Relaxed structures from a DFT study of CH2C(O)CHCO adsorbed on Ru(0001)

They can include metastable forms and reference structures, such as a clean host or a free molecule. Learned potentials proposed many of the starting structures, and made any amorphous part.

A slab (C4H3O2Ru64), relaxed in rev-vdW-DF2 with the first 32 atoms held:
73
Lattice="10.8425 0 0 -5.4212 9.3898 0 0 0 22.5" pbc="T T F"
Ru 0 1.565 6
Ru 2.711 1.565 6
Ru 5.421 1.565 6
Ru 8.132 1.565 6
Ru -1.355 3.912 6
Ru 1.355 3.912 6
Ru 4.066 3.912 6
Ru 6.777 3.912 6
Ru -2.711 6.26 6
Ru 0 6.26 6
Ru 2.711 6.26 6
Ru 5.421 6.26 6
Ru -4.066 8.607 6
Ru -1.355 8.607 6
Ru 1.355 8.607 6
Ru 4.066 8.607 6
Ru 1.355 0.783 8.138
Ru 4.066 0.783 8.138
Ru 6.777 0.783 8.138
Ru 9.487 0.783 8.138
Ru 0 3.13 8.138
Ru 2.711 3.13 8.138
Ru 5.421 3.13 8.138
Ru 8.132 3.13 8.138
Ru -1.355 5.477 8.138
Ru 1.355 5.477 8.138
Ru 4.066 5.477 8.138
Ru 6.777 5.477 8.138
Ru -2.711 7.825 8.138
Ru 0 7.825 8.138
Ru 2.711 7.825 8.138
Ru 5.421 7.825 8.138
Ru 4.073 8.59 10.248
Ru 0.008 1.57 10.252
Ru 2.724 1.568 10.259
Ru 5.429 1.558 10.278
Ru 8.132 1.568 10.255
Ru -1.343 3.91 10.275
Ru 1.357 3.911 10.271
Ru 4.078 3.906 10.281
Ru 6.785 3.908 10.278
Ru -2.702 6.254 10.28
Ru 0.008 6.257 10.263
Ru 2.715 6.258 10.278
Ru 5.43 6.256 10.252
Ru -4.061 8.597 10.267
Ru -1.346 8.602 10.268
Ru 1.36 8.598 10.267
Ru 4.097 0.786 12.322
Ru 6.755 0.794 12.32
Ru 9.48 0.791 12.313
Ru 5.438 3.113 12.334
Ru 8.108 3.146 12.325
Ru 2.754 3.159 12.317
Ru 4.07 5.445 12.324
Ru -1.357 5.492 12.332
Ru 1.35 5.478 12.326
Ru 6.777 5.493 12.33
Ru -2.704 7.788 12.331
Ru -0.012 7.825 12.331
Ru 1.415 0.771 12.351
Ru 0.009 3.129 12.383
Ru 2.706 7.79 12.37
Ru 5.452 7.831 12.405
C 4.352 8.639 13.99
O 3.319 7.911 14.349
C 9.857 0.619 14.45
C 0.243 1.43 14.417
O 0.091 2.751 14.404
C 1.551 0.856 14.538
H 2.329 1.553 14.867
H -3.803 9.243 14.964
H 9.05 0.994 15.091

A slab (C4H3O2Ru64), relaxed in rev-vdW-DF2 with the first 32 atoms held:
73
Lattice="10.8425 0 0 -5.4212 9.3898 0 0 0 22.5" pbc="T T F"
Ru 0 1.565 6
Ru 2.711 1.565 6
Ru 5.421 1.565 6
Ru 8.132 1.565 6
Ru -1.355 3.912 6
Ru 1.355 3.912 6
Ru 4.066 3.912 6
Ru 6.777 3.912 6
Ru -2.711 6.26 6
Ru 0 6.26 6
Ru 2.711 6.26 6
Ru 5.421 6.26 6
Ru -4.066 8.607 6
Ru -1.355 8.607 6
Ru 1.355 8.607 6
Ru 4.066 8.607 6
Ru 1.355 0.783 8.138
Ru 4.066 0.783 8.138
Ru 6.777 0.783 8.138
Ru 9.487 0.783 8.138
Ru 0 3.13 8.138
Ru 2.711 3.13 8.138
Ru 5.421 3.13 8.138
Ru 8.132 3.13 8.138
Ru -1.355 5.477 8.138
Ru 1.355 5.477 8.138
Ru 4.066 5.477 8.138
Ru 6.777 5.477 8.138
Ru -2.711 7.825 8.138
Ru 0 7.825 8.138
Ru 2.711 7.825 8.138
Ru 5.421 7.825 8.138
Ru 2.724 6.249 10.245
Ru -0.008 6.267 10.243
Ru 0.01 1.557 10.27
Ru 2.714 1.566 10.261
Ru 5.43 1.555 10.269
Ru 8.137 1.559 10.262
Ru -1.35 3.905 10.264
Ru 1.372 3.9 10.27
Ru 4.072 3.92 10.267
Ru 6.784 3.907 10.268
Ru -2.702 6.255 10.272
Ru 5.432 6.256 10.263
Ru -4.057 8.609 10.274
Ru -1.351 8.609 10.279
Ru 1.374 8.6 10.28
Ru 4.061 8.6 10.276
Ru 1.363 0.793 12.332
Ru 4.064 0.758 12.32
Ru 6.8 0.762 12.322
Ru 9.482 0.789 12.331
Ru -0.03 3.086 12.319
Ru 5.457 3.099 12.344
Ru 8.154 3.127 12.322
Ru -1.378 5.478 12.311
Ru 6.812 5.499 12.319
Ru -2.708 7.823 12.33
Ru -0.024 7.848 12.321
Ru 5.464 7.856 12.318
Ru 2.663 3.149 12.416
Ru 1.256 5.46 12.371
Ru 2.722 7.793 12.378
Ru 4.142 5.544 12.46
C 4.101 4.043 13.949
O 3.189 6.504 14.112
C 2.235 5.531 14.347
O 5.079 3.34 14.398
C 2.77 4.162 14.481
C 0.889 5.902 14.563
H 0.683 6.95 14.806
H 0.211 5.174 15.011
H 2.424 3.516 15.296

A slab (C4H3O2Ru64), relaxed in rev-vdW-DF2 with the first 32 atoms held:
73
Lattice="10.8425 0 0 -5.4212 9.3898 0 0 0 22.5" pbc="T T F"
Ru 0 1.565 6
Ru 2.711 1.565 6
Ru 5.421 1.565 6
Ru 8.132 1.565 6
Ru -1.355 3.912 6
Ru 1.355 3.912 6
Ru 4.066 3.912 6
Ru 6.777 3.912 6
Ru -2.711 6.26 6
Ru 0 6.26 6
Ru 2.711 6.26 6
Ru 5.421 6.26 6
Ru -4.066 8.607 6
Ru -1.355 8.607 6
Ru 1.355 8.607 6
Ru 4.066 8.607 6
Ru 1.355 0.783 8.138
Ru 4.066 0.783 8.138
Ru 6.777 0.783 8.138
Ru 9.487 0.783 8.138
Ru 0 3.13 8.138
Ru 2.711 3.13 8.138
Ru 5.421 3.13 8.138
Ru 8.132 3.13 8.138
Ru -1.355 5.477 8.138
Ru 1.355 5.477 8.138
Ru 4.066 5.477 8.138
Ru 6.777 5.477 8.138
Ru -2.711 7.825 8.138
Ru 0 7.825 8.138
Ru 2.711 7.825 8.138
Ru 5.421 7.825 8.138
Ru 0.004 1.565 10.268
Ru 2.718 1.562 10.263
Ru 5.427 1.562 10.274
Ru 8.143 1.562 10.277
Ru -1.345 3.912 10.277
Ru 1.361 3.907 10.26
Ru 4.072 3.909 10.267
Ru 6.784 3.893 10.251
Ru -2.71 6.27 10.266
Ru 0.004 6.257 10.272
Ru 2.719 6.258 10.272
Ru 5.433 6.269 10.281
Ru -4.059 8.599 10.25
Ru -1.354 8.601 10.265
Ru 1.368 8.6 10.275
Ru 4.071 8.599 10.259
Ru 1.366 0.832 12.336
Ru 4.101 0.789 12.32
Ru 6.786 0.779 12.326
Ru 9.469 0.784 12.32
Ru -0.001 3.144 12.322
Ru 5.414 3.086 12.31
Ru 8.15 3.086 12.319
Ru 2.726 3.154 12.322
Ru 6.724 5.39 12.346
Ru 1.361 5.467 12.327
Ru 4.028 5.476 12.322
Ru 0.046 7.84 12.322
Ru 2.719 7.819 12.331
Ru -1.345 5.496 12.36
Ru 5.411 7.784 12.412
Ru -2.62 7.837 12.501
C -3.909 8.693 13.976
C -2.289 6.621 14.283
O 1.455 0.517 14.399
O 6.632 5.152 14.447
H -1.72 5.635 14.353
C 7.096 6.364 14.403
C 6.219 7.552 14.489
H -1.838 7.303 15.016
H 5.465 7.627 15.281

A slab (C4H3O2Ru64), relaxed in rev-vdW-DF2 with the first 32 atoms held:
73
Lattice="10.8425 0 0 -5.4212 9.3898 0 0 0 22.5" pbc="T T F"
Ru 0 1.565 6
Ru 2.711 1.565 6
Ru 5.421 1.565 6
Ru 8.132 1.565 6
Ru -1.355 3.912 6
Ru 1.355 3.912 6
Ru 4.066 3.912 6
Ru 6.777 3.912 6
Ru -2.711 6.26 6
Ru 0 6.26 6
Ru 2.711 6.26 6
Ru 5.421 6.26 6
Ru -4.066 8.607 6
Ru -1.355 8.607 6
Ru 1.355 8.607 6
Ru 4.066 8.607 6
Ru 1.355 0.783 8.138
Ru 4.066 0.783 8.138
Ru 6.777 0.783 8.138
Ru 9.487 0.783 8.138
Ru 0 3.13 8.138
Ru 2.711 3.13 8.138
Ru 5.421 3.13 8.138
Ru 8.132 3.13 8.138
Ru -1.355 5.477 8.138
Ru 1.355 5.477 8.138
Ru 4.066 5.477 8.138
Ru 6.777 5.477 8.138
Ru -2.711 7.825 8.138
Ru 0 7.825 8.138
Ru 2.711 7.825 8.138
Ru 5.421 7.825 8.138
Ru 2.723 6.265 10.23
Ru 0.004 1.545 10.255
Ru 2.712 1.561 10.266
Ru 5.424 1.56 10.267
Ru 8.14 1.561 10.273
Ru -1.359 3.913 10.266
Ru 1.365 3.92 10.259
Ru 4.075 3.918 10.27
Ru 6.782 3.904 10.274
Ru 0.021 6.247 10.282
Ru -2.712 6.258 10.271
Ru 5.43 6.256 10.281
Ru -4.059 8.611 10.274
Ru -1.35 8.602 10.274
Ru 1.361 8.596 10.279
Ru 4.068 8.603 10.267
Ru 4.092 0.756 12.322
Ru 6.779 0.786 12.336
Ru 9.445 0.752 12.322
Ru -0.028 3.1 12.331
Ru 2.757 3.134 12.337
Ru 5.45 3.129 12.321
Ru 8.101 3.103 12.325
Ru 4.069 5.501 12.324
Ru 6.758 5.474 12.326
Ru -2.719 7.824 12.322
Ru 2.702 7.805 12.331
Ru 5.417 7.81 12.327
Ru 0.019 7.854 12.337
Ru 1.35 0.768 12.389
Ru -1.371 5.506 12.362
Ru 1.34 5.47 12.411
C 0.216 4.732 14.015
C 1.462 2.516 14.438
O 2.653 3.076 14.359
O -0.804 5.462 14.379
C 0.267 3.356 14.48
C 1.364 1.073 14.565
H 2.254 0.6 14.994
H 0.423 0.701 14.986
H -0.564 3.016 15.11
